Relaxed structures from a DFT study of an ordered monolayer of the alcohol C10H5F17O (R-OH → RO* + H*, R = 1H,1H,2H,2H-perfluorodecyl, H* on a surface anion) on bare α-Al2O3(0001)

They can include metastable forms, forms that only their symmetry keeps from distorting, and reference structures, such as a clean host or a free molecule. Many lattices were held, and may come from another functional. Learned potentials proposed many of the starting structures, and made any amorphous part.

A slab (40 Al, 20 C, 34 F, 10 H and 62 O atoms), relaxed in rev-vdW-DF2 with the first 25 atoms held:
166
Lattice="-9.881 7.7793 0 -2.6948 -7.7793 0 0 0 42" pbc="T T F"
Al -2.694 -7.779 1
Al -3.592 -3.111 1
Al -8.084 -1.556 1
Al -4.49 1.556 1
Al -8.982 3.112 1
O -5.887 -5.154 1.137
O -3.316 -4.77 1.137
O -7.807 -3.214 1.137
O -5.167 -2.522 1.137
O -2.294 -2.043 1.137
O -9.658 -0.966 1.137
O -6.786 -0.487 1.137
O -4.214 -0.102 1.137
O -1.574 0.59 1.137
O -11.277 1.069 1.137
O -8.705 1.453 1.137
O -6.065 2.146 1.137
O -10.557 3.702 1.137
O -7.684 4.181 1.137
O -9.604 6.121 1.137
Al -1.796 -5.186 2.002
Al -6.287 -3.63 2.002
Al -2.694 -0.518 2.002
Al -7.185 1.038 2.002
Al -8.084 5.705 2.002
Al -4.484 -5.711 2.3
Al -5.388 -1.036 2.299
Al -9.884 0.521 2.305
Al -6.297 3.634 2.3
Al -10.773 5.187 2.306
O -2.912 -6.159 3.292
O -4.884 -4.1 3.307
O -2.071 -3.734 3.283
O -6.582 -2.184 3.304
O -3.833 -1.496 3.326
O -1.308 -0.991 3.297
O -11.054 -0.625 3.304
O -8.306 0.066 3.3
O -5.792 0.545 3.29
O -2.991 0.946 3.309
O -10.272 2.116 3.295
O -7.47 2.488 3.297
O -4.702 3.17 3.302
O -9.19 4.734 3.296
O -6.664 5.221 3.314
Al -3.548 -3.123 4.2
Al -8.092 -1.535 4.205
Al -12.574 0.002 4.201
Al -4.516 1.53 4.184
Al -8.984 3.118 4.207
Al -6.291 -3.632 4.523
Al -7.217 1.036 4.633
Al -11.646 2.587 4.636
Al -2.692 -0.522 4.66
Al -8.101 5.714 4.659
O -3.297 -4.542 5.475
O -2.509 -2.16 5.502
O -9.455 -1.104 5.548
O -6.969 -0.588 5.5
O -4.201 0.146 5.541
O -1.407 0.51 5.503
O -11.46 0.961 5.5
O -8.716 1.668 5.515
O -5.883 2.031 5.467
O -10.369 3.611 5.503
O -7.847 4.08 5.504
O -9.637 6.342 5.484
O -7.759 -3.047 5.586
O -5.101 -2.676 5.614
O -3.366 2.582 5.576
Al -4.39 -5.688 6.444
Al -6.33 3.565 6.446
Al -0.892 -2.578 6.544
Al -5.394 -0.991 6.573
Al -9.906 0.535 6.552
Al -3.564 -3.097 6.847
Al -8.086 -1.464 6.817
Al -0.008 -0.018 6.809
Al -4.537 1.559 6.793
Al -9.004 3.132 6.822
Al -6.27 -3.591 7.17
O -4.731 -4.264 7.648
O -11.053 -0.461 7.642
O -4.893 3.127 7.632
O -3.081 -6.245 7.675
O -2.066 -3.531 7.709
O -6.596 -1.962 7.69
O -3.985 -1.551 7.654
O -1.165 -1.087 7.671
O -8.484 0.019 7.723
O -5.65 0.488 7.684
O -10.13 2.018 7.696
O -7.457 2.711 7.678
O -9.361 4.671 7.652
O -2.97 1.109 7.776
O -6.548 5.144 7.803
Al -1.805 -5.174 8.128
Al -7.202 1.08 8.155
Al -2.687 -0.648 8.38
Al -8.22 5.746 8.382
H -2.804 1.749 8.508
H -6.051 4.709 8.534
H -10.815 0.44 9.512
H -5.527 -0.927 9.595
F -1.829 -5.159 10.069
O -2.867 -0.443 10.1
F -6.957 1.062 10.071
O -8.061 5.791 10.121
F -4.752 1.641 10.208
C -5.296 -0.65 10.639
C -10.909 0.364 10.61
H -9.86 6.71 10.657
H -3.822 -2.154 10.794
C -5.607 0.797 10.804
C -3.813 -1.056 10.926
C -8.778 6.722 10.896
H -9.894 0.475 11.027
C -11.768 1.491 11.082
F -3.204 -6.574 11.161
H -5.965 -1.224 11.304
F -6.604 3.437 11.36
F -3.16 -3.985 12.026
H -3.565 -0.848 11.978
H -8.668 6.478 11.968
F -10.13 2.843 12.121
C -5.924 1.324 12.24
F -4.6 3.304 12.32
C -11.302 2.193 12.386
C -5.904 2.887 12.389
F -7.142 0.844 12.635
F -8.838 -2.142 12.943
C -2.456 -4.591 13.027
F -1.14 -2.612 13.077
F -4.968 0.803 13.071
F -11.047 1.199 13.292
F -7.872 3.335 13.659
C -6.512 3.406 13.741
F -3.327 -5.304 13.801
C -1.794 -3.48 13.906
C -8.798 -2.891 14.084
F -3.954 -2.444 14.053
F -2.215 -0.43 14.161
F -8.213 5.908 14.532
F -7.519 -2.894 14.563
F -10.77 3.705 14.738
C -2.816 -2.66 14.779
F -6.088 2.597 14.756
F -8.642 -0.123 14.861
C -9.742 -2.224 15.15
C -2.249 -1.271 15.238
F -3.22 1.676 15.534
F -0.975 -1.457 15.694
C -9.14 -0.949 15.83
F -3.137 -3.392 15.884
F -11.097 0.461 15.913
F -4.413 -0.685 16.086
F -7.324 4.64 16.125
C -3.081 -0.58 16.37
C -2.754 0.939 16.564
F -4.113 -6.653 16.672
F -8.126 -1.32 16.661
C -10.157 -0.118 16.685
F -9.474 0.855 17.331
F -2.828 -1.211 17.551
F -10.765 -0.907 17.601
F -3.348 1.365 17.701

A slab (40 Al, 20 C, 34 F, 10 H and 62 O atoms), relaxed in rev-vdW-DF2 with the first 25 atoms held:
166
Lattice="-9.881 7.7793 0 -2.6948 -7.7793 0 0 0 42" pbc="T T F"
Al -2.694 -7.779 1
Al -3.592 -3.111 1
Al -8.084 -1.556 1
Al -4.49 1.556 1
Al -8.982 3.112 1
O -5.887 -5.154 1.137
O -3.316 -4.77 1.137
O -7.807 -3.214 1.137
O -5.167 -2.522 1.137
O -2.294 -2.043 1.137
O -9.658 -0.966 1.137
O -6.786 -0.487 1.137
O -4.214 -0.102 1.137
O -1.574 0.59 1.137
O -11.277 1.069 1.137
O -8.705 1.453 1.137
O -6.065 2.146 1.137
O -10.557 3.702 1.137
O -7.684 4.181 1.137
O -9.604 6.121 1.137
Al -1.796 -5.186 2.002
Al -6.287 -3.63 2.002
Al -2.694 -0.518 2.002
Al -7.185 1.038 2.002
Al -8.084 5.705 2.002
Al -4.489 -5.7 2.297
Al -5.4 -1.034 2.302
Al -9.873 0.521 2.307
Al -6.291 3.634 2.307
Al -10.771 5.176 2.3
O -2.937 -6.171 3.325
O -4.901 -4.119 3.281
O -2.097 -3.712 3.312
O -6.572 -2.176 3.296
O -3.801 -1.498 3.303
O -1.286 -0.984 3.304
O -11.053 -0.628 3.288
O -8.29 0.068 3.297
O -5.759 0.556 3.319
O -2.984 0.93 3.309
O -10.29 2.12 3.29
O -7.46 2.488 3.306
O -4.714 3.182 3.3
O -9.2 4.737 3.299
O -6.683 5.226 3.296
Al -3.637 -3.144 4.198
Al -8.091 -1.551 4.204
Al -12.523 -0.021 4.192
Al -4.497 1.59 4.209
Al -8.979 3.11 4.208
Al -2.689 -0.517 4.497
Al -6.315 -3.624 4.64
Al -1.802 -5.179 4.653
Al -7.194 1.048 4.663
Al -8.067 5.698 4.654
O -3.325 -4.519 5.497
O -7.815 -2.992 5.516
O -4.98 -2.633 5.475
O -9.476 -1.051 5.502
O -6.941 -0.589 5.501
O -11.481 0.954 5.481
O -8.72 1.681 5.492
O -3.375 2.528 5.498
O -10.366 3.606 5.472
O -7.86 4.08 5.521
O -9.618 6.353 5.519
O -2.459 -2.012 5.605
O -4.149 0.062 5.595
O -5.86 2.012 5.554
O -1.513 0.414 5.665
Al -5.434 -1.113 6.457
Al -9.859 0.555 6.547
Al -10.734 5.114 6.463
Al -4.486 -5.634 6.594
Al -6.303 3.658 6.573
Al -8.093 -1.52 6.809
Al -12.495 0.087 6.82
Al -4.494 1.666 6.827
Al -8.979 3.106 6.837
Al -3.585 -3.107 6.856
Al -2.756 -0.45 7.044
O -3.054 -6.177 7.64
O -2.034 -3.512 7.635
O -4.011 -1.516 7.643
O -8.456 0.023 7.626
O -4.745 -4.167 7.702
O -9.194 -2.629 7.706
O -6.56 -1.948 7.695
O -1.168 -1.055 7.717
O -11.048 -0.421 7.712
O -2.998 1.157 7.68
O -10.149 2.035 7.675
O -7.453 2.694 7.692
O -4.881 3.145 7.721
O -9.371 4.691 7.676
O -5.662 0.509 7.802
Al -8.056 5.712 8.108
Al -6.295 -3.582 8.167
Al -1.787 -5.133 8.325
Al -7.346 1.115 8.397
H -5.177 0.058 8.531
H -1.112 -1.45 8.608
H -4.528 -5.716 9.647
H -7.844 -1.176 9.832
H -3.348 -3.445 9.942
H -9.984 0.27 9.988
O -1.985 -5.032 10.072
F -6.118 -3.663 10.083
O -7.379 0.845 10.122
F -8.17 5.739 10.05
F -4.126 1.276 10.441
C -4.323 -5.267 10.635
C -3.095 -4.327 10.569
C -7.96 -0.358 10.569
C -9.467 -0.165 10.861
C -5.567 -4.628 11.141
C -10.121 -1.464 11.231
H -4.09 -6.099 11.324
C -4.109 2.229 11.42
F -5.259 2.951 11.357
H -7.465 -0.685 11.495
H -2.878 -3.953 11.583
F -9.24 -2.436 11.558
H -9.602 0.55 11.692
F -10.509 5.172 11.7
F -8.672 3.966 12.03
F -5.053 -0.495 12.074
F -12.069 -0.384 12.059
F -5.386 -3.786 12.182
C -8.531 6.356 12.324
C -9.391 5.034 12.474
C -4.068 1.542 12.837
F -6.385 1.043 13
F -2.839 0.959 13.025
F -10.738 2.687 13.036
C -5.161 0.442 13.061
F -10.568 -1.157 13.498
F -6.872 -1.686 13.647
F -4.24 2.517 13.773
F -2.283 -3.619 13.891
C -9.839 4.728 13.942
C -10.93 3.589 14.039
F -4.013 -1.196 14.365
C -5.058 -0.319 14.434
F -2.696 -6.438 14.483
F -10.353 5.867 14.493
F -8.736 4.346 14.653
C -6.373 -1.114 14.783
F -5.502 -3.283 15.234
F -7.297 -0.233 15.269
F -4.818 0.565 15.443
F -9.821 1.989 15.411
C -10.91 2.814 15.399
F -8.371 -3.12 15.463
C -2.315 -5.832 15.648
C -6.159 -2.252 15.834
F -3.321 -5.015 16.067
F -11.203 -0.155 16.274
C -7.485 -2.821 16.441
F -10.799 3.716 16.418
C -12.013 0.826 16.722
F -5.397 -1.78 16.865
F -0.647 0.29 17.001
F -7.2 -3.95 17.127
F -8.049 -1.934 17.287
F -11.494 1.346 17.859

A slab (40 Al, 20 C, 34 F, 10 H and 62 O atoms), relaxed in rev-vdW-DF2 with the first 25 atoms held:
166
Lattice="-9.881 7.7793 0 -2.6948 -7.7793 0 0 0 42" pbc="T T F"
Al -2.694 -7.779 1
Al -3.592 -3.111 1
Al -8.084 -1.556 1
Al -4.49 1.556 1
Al -8.982 3.112 1
O -5.887 -5.154 1.137
O -3.316 -4.77 1.137
O -7.807 -3.214 1.137
O -5.167 -2.522 1.137
O -2.294 -2.043 1.137
O -9.658 -0.966 1.137
O -6.786 -0.487 1.137
O -4.214 -0.102 1.137
O -1.574 0.59 1.137
O -11.277 1.069 1.137
O -8.705 1.453 1.137
O -6.065 2.146 1.137
O -10.557 3.702 1.137
O -7.684 4.181 1.137
O -9.604 6.121 1.137
Al -1.796 -5.186 2.002
Al -6.287 -3.63 2.002
Al -2.694 -0.518 2.002
Al -7.185 1.038 2.002
Al -8.084 5.705 2.002
Al -4.486 -5.711 2.297
Al -5.39 -1.035 2.3
Al -9.881 0.52 2.304
Al -6.295 3.633 2.305
Al -10.774 5.186 2.304
O -2.912 -6.161 3.289
O -4.885 -4.104 3.302
O -2.073 -3.735 3.285
O -6.581 -2.181 3.307
O -3.827 -1.496 3.32
O -1.304 -0.996 3.295
O -11.058 -0.626 3.298
O -8.302 0.07 3.297
O -5.79 0.55 3.294
O -2.989 0.941 3.305
O -10.271 2.117 3.299
O -7.469 2.489 3.3
O -4.703 3.172 3.299
O -9.192 4.732 3.299
O -6.663 5.22 3.319
Al -3.561 -3.121 4.198
Al -8.086 -1.527 4.216
Al -4.514 1.54 4.186
Al -8.977 3.118 4.212
Al -9.877 7.775 4.187
Al -6.292 -3.633 4.54
Al -2.701 -0.53 4.649
Al -7.204 1.044 4.64
Al -11.648 2.589 4.621
Al -8.089 5.7 4.65
O -3.295 -4.551 5.476
O -2.497 -2.165 5.499
O -9.462 -1.083 5.513
O -6.975 -0.583 5.515
O -4.208 0.134 5.531
O -1.406 0.495 5.495
O -11.469 0.964 5.495
O -8.718 1.661 5.52
O -5.892 2.044 5.497
O -3.366 2.553 5.544
O -10.379 3.602 5.518
O -7.863 4.068 5.516
O -9.627 6.33 5.495
O -7.729 -3.062 5.604
O -5.068 -2.673 5.582
Al -4.415 -5.693 6.408
Al -0.904 -2.585 6.544
Al -9.905 0.524 6.517
Al -5.399 -1.007 6.562
Al -6.329 3.618 6.571
Al -3.582 -3.106 6.826
Al -8.113 -1.526 6.848
Al -0.027 -0.018 6.782
Al -4.542 1.548 6.767
Al -9.001 3.119 6.821
Al -6.31 -3.592 7.266
O -4.748 -4.276 7.632
O -3.984 -1.564 7.63
O -11.077 -0.426 7.64
O -3.108 -6.253 7.67
O -2.085 -3.533 7.715
O -6.576 -1.944 7.698
O -1.157 -1.091 7.685
O -8.512 -0.011 7.73
O -5.625 0.471 7.702
O -2.964 1.088 7.747
O -10.128 2.002 7.699
O -7.482 2.682 7.714
O -4.868 3.06 7.68
O -9.386 4.65 7.695
O -6.543 5.116 7.686
Al -1.812 -5.188 8.04
Al -7.201 1.035 8.069
Al -8.105 5.718 8.109
Al -2.698 -0.668 8.355
H -2.751 1.755 8.44
H -12.482 0.086 9.629
H -9.959 0.25 9.725
H -4.677 1.507 9.699
H -4.935 -1.056 9.919
O -7.859 6.035 10.008
O -2.92 -0.495 10.086
F -7.143 0.959 10.094
F -11.673 2.498 10.111
H -9.714 -2.189 10.255
C -10.515 -0.34 10.47
F -4.382 -5.595 10.58
C -4.248 -0.477 10.57
C -11.965 0.126 10.603
C -4.741 0.988 10.669
F -6.115 3.484 10.841
C -12.039 1.534 11.135
C -6.144 1.135 11.167
F -8.68 3.09 11.156
H -9.822 7.251 11.295
H -10.003 -0.343 11.442
H -4.094 1.527 11.379
H -4.27 -0.921 11.579
C -3.567 -5.799 11.654
F -3.042 -3.481 11.84
C -6.455 2.537 11.772
F -5.71 -3.615 11.884
F -6.495 0.178 12.067
F -11.124 1.752 12.125
C -7.919 2.825 12.255
F -1.353 0.946 12.407
F -10.059 4.883 12.441
C -3.603 -4.504 12.544
F -7.25 5.066 12.768
F -8.422 1.722 12.885
F -5.622 2.669 12.853
C -5.057 -4.082 12.985
C -7.987 4.025 13.277
F -7.201 -2.112 13.357
F -5.713 -5.185 13.462
C -9.428 4.542 13.603
F -2.871 -4.726 13.675
F -4.34 -1.935 13.746
F -1.746 -1.268 13.86
F -8.9 6.85 13.876
C -5.102 -3.001 14.128
F -10.096 3.514 14.199
F -7.423 3.617 14.448
C -6.54 -2.48 14.492
C -9.467 5.799 14.549
F -6.016 -0.165 14.821
F -8.793 -0.574 14.925
C -1.028 -1.551 14.982
F -7.226 -3.5 15.087
F -4.57 -3.545 15.26
F -3.176 -7.011 15.369
C -6.545 -1.246 15.463
F -1.628 -2.576 15.654
F -8.738 5.551 15.673
C -1.099 -0.298 15.919
C -7.967 -0.825 15.967
F -2.403 0.009 16.109
F -5.786 -1.524 16.561
F -8.516 -1.783 16.742
F -7.843 0.305 16.699
F -0.536 -0.563 17.117
